Relaxed structures: In(101) on LaGaO3(120) (orthorhombic perovskite structure)

The metal film is strained to fit the substrate, and the learned potential PET-MAD placed it. DFT then relaxed the substrate's upper half and the film's two nearest planes, with the rest of the film rigid.

The substrate's slab alone (12 Ga, 12 La and 36 O atoms), relaxed in r2SCAN+rVV10:
60
Lattice="0 5.5075 0 -13.4281 0 0 0 0 31.0322" pbc="T T F"
O -12.5 0.548 5.5
O -5.732 4.667 5.713
La -1.047 5.444 6.385
La -7.69 0.042 6.486
Ga -11.152 5.505 6.522
Ga -4.421 0.019 6.577
O -3.196 1.364 6.61
O -7.574 2.325 6.558
O -0.87 3.146 6.55
O -9.814 4.277 6.776
O -10.318 1.453 7.332
O -3.433 4.195 7.437
Ga -2.248 2.703 7.809
Ga -8.956 2.759 7.796
La -12.398 2.671 7.899
La -5.59 2.873 7.903
O -5.589 0.497 8.012
O -12.283 5.054 8.016
O -1.051 1.226 8.467
O -7.623 4.105 8.588
O -8.114 1.268 8.983
O -1.228 4.042 9.093
O -3.394 2.343 9.405
O -10.064 3.145 9.445
La -10.095 0.018 9.54
Ga -6.723 0.019 9.611
La -3.258 5.47 9.649
Ga -0.018 5.489 9.59
O -12.252 1.498 10.022
O -5.337 4.251 10.165
O -5.843 1.476 10.589
O -12.374 4.235 10.672
La -7.938 2.717 11.011
Ga -11.184 2.722 11.07
Ga -4.467 2.785 11.057
La -1.102 2.769 11.105
O -1.132 0.39 11.202
O -7.81 5.094 11.241
O -9.954 1.287 11.552
O -3.092 4.046 11.649
O -3.534 1.381 12.093
O -10.138 3.97 12.201
O -12.34 2.253 12.636
O -5.586 3.271 12.656
La -5.59 0.129 12.765
La -12.229 5.385 12.812
Ga -8.94 5.468 12.839
Ga -2.235 0.007 12.855
O -7.751 1.453 13.218
O -0.919 4.158 13.292
O -1.345 1.479 13.947
O -7.987 4.124 14.044
O -10.296 0.416 14.114
Ga -0.034 2.745 14.118
Ga -6.755 2.782 14.079
O -3.605 5.078 14.103
La -3.479 2.797 14.181
La -10.119 2.705 14.265
O -5.446 1.924 14.948
O -12.111 3.486 15.026

The strained film alone (32 In atoms), relaxed in r2SCAN+rVV10:
32
Lattice="0 5.5075 0 -13.4281 0 0 0 0 31.0322" pbc="T T F"
In -6.655 0.742 17.099
In -3.3 0.748 17.096
In -13.379 0.762 17.102
In -10 0.77 17.118
In -11.715 3.524 17.071
In -8.326 3.522 17.077
In -4.985 3.48 17.091
In -1.684 3.507 17.087
In -11.741 1.789 19.824
In -8.399 1.773 19.794
In -5.043 1.78 19.822
In -1.668 1.789 19.817
In -10.076 4.534 19.786
In -6.718 4.534 19.811
In -3.351 4.542 19.81
In -0.005 4.547 19.791
In -11.77 0.036 22.529
In -8.413 0.036 22.529
In -5.056 0.036 22.529
In -1.699 0.036 22.529
In -10.091 2.79 22.529
In -6.734 2.79 22.529
In -3.377 2.79 22.529
In -0.02 2.79 22.529
In -10.255 0.865 25.228
In -6.897 0.865 25.228
In -3.54 0.865 25.228
In -0.183 0.865 25.228
In -11.933 3.619 25.228
In -8.576 3.619 25.228
In -5.219 3.619 25.228
In -1.862 3.619 25.228

The substrate's slab alone (12 Ga, 12 La and 36 O atoms), relaxed in r2SCAN+rVV10:
60
Lattice="0 5.5075 0 -13.4281 0 0 0 0 31.0322" pbc="T T F"
O -12.5 0.548 5.5
O -5.732 4.667 5.713
La -1.047 5.444 6.385
La -7.69 0.042 6.486
Ga -11.152 5.505 6.522
Ga -4.421 0.019 6.577
O -3.196 1.364 6.61
O -7.574 2.325 6.558
O -0.87 3.146 6.55
O -9.814 4.277 6.776
O -10.318 1.453 7.332
O -3.433 4.195 7.437
Ga -2.248 2.703 7.809
Ga -8.956 2.759 7.796
La -12.398 2.671 7.899
La -5.59 2.873 7.903
O -5.589 0.497 8.012
O -12.283 5.054 8.016
O -1.051 1.226 8.467
O -7.623 4.105 8.588
O -8.114 1.268 8.983
O -1.228 4.042 9.093
O -3.394 2.343 9.405
O -10.064 3.145 9.445
La -10.095 0.018 9.54
Ga -6.723 0.019 9.611
La -3.258 5.47 9.649
Ga -0.018 5.489 9.59
O -12.252 1.498 10.022
O -5.337 4.251 10.165
O -5.85 1.474 10.592
O -12.371 4.236 10.662
La -7.942 2.717 11.014
Ga -11.18 2.726 11.066
Ga -4.469 2.783 11.055
La -1.099 2.771 11.114
O -1.127 0.389 11.202
O -7.811 5.094 11.242
O -9.967 1.281 11.554
O -3.084 4.038 11.657
O -3.544 1.373 12.084
O -10.136 3.965 12.197
O -12.336 2.276 12.643
O -5.593 3.271 12.656
La -5.599 0.132 12.769
La -12.226 5.406 12.781
Ga -8.945 5.458 12.843
Ga -2.235 0.007 12.856
O -7.768 1.454 13.217
O -0.891 4.182 13.308
O -1.361 1.499 13.906
O -10.316 0.395 14.108
Ga -0.036 2.743 14.129
Ga -6.765 2.779 14.077
O -7.989 4.127 14.05
O -3.608 5.076 14.101
La -3.49 2.796 14.175
La -10.136 2.695 14.271
O -5.458 1.9 14.931
O -12.117 3.355 15.124

The strained film alone (32 In atoms), relaxed in r2SCAN+rVV10:
32
Lattice="0 5.5075 0 -13.4281 0 0 0 0 31.0322" pbc="T T F"
In -12.551 0.004 16.97
In -9.194 0.004 16.97
In -5.837 0.004 16.97
In -2.48 0.004 16.97
In -10.872 2.757 16.97
In -7.515 2.757 16.97
In -4.158 2.757 16.97
In -0.801 2.757 16.97
In -10.947 0.885 19.681
In -7.59 0.885 19.681
In -4.233 0.885 19.681
In -0.876 0.885 19.681
In -12.626 3.639 19.681
In -9.269 3.639 19.681
In -5.912 3.639 19.681
In -2.555 3.638 19.681
In -12.796 1.733 22.396
In -9.439 1.733 22.396
In -6.082 1.733 22.396
In -2.724 1.733 22.396
In -11.117 4.486 22.396
In -7.76 4.486 22.396
In -4.403 4.486 22.396
In -1.046 4.486 22.396
In -11.28 2.561 25.095
In -7.923 2.561 25.095
In -4.566 2.561 25.095
In -1.209 2.561 25.095
In -12.959 5.315 25.095
In -9.602 5.315 25.095
In -6.245 5.315 25.095
In -2.888 5.315 25.095
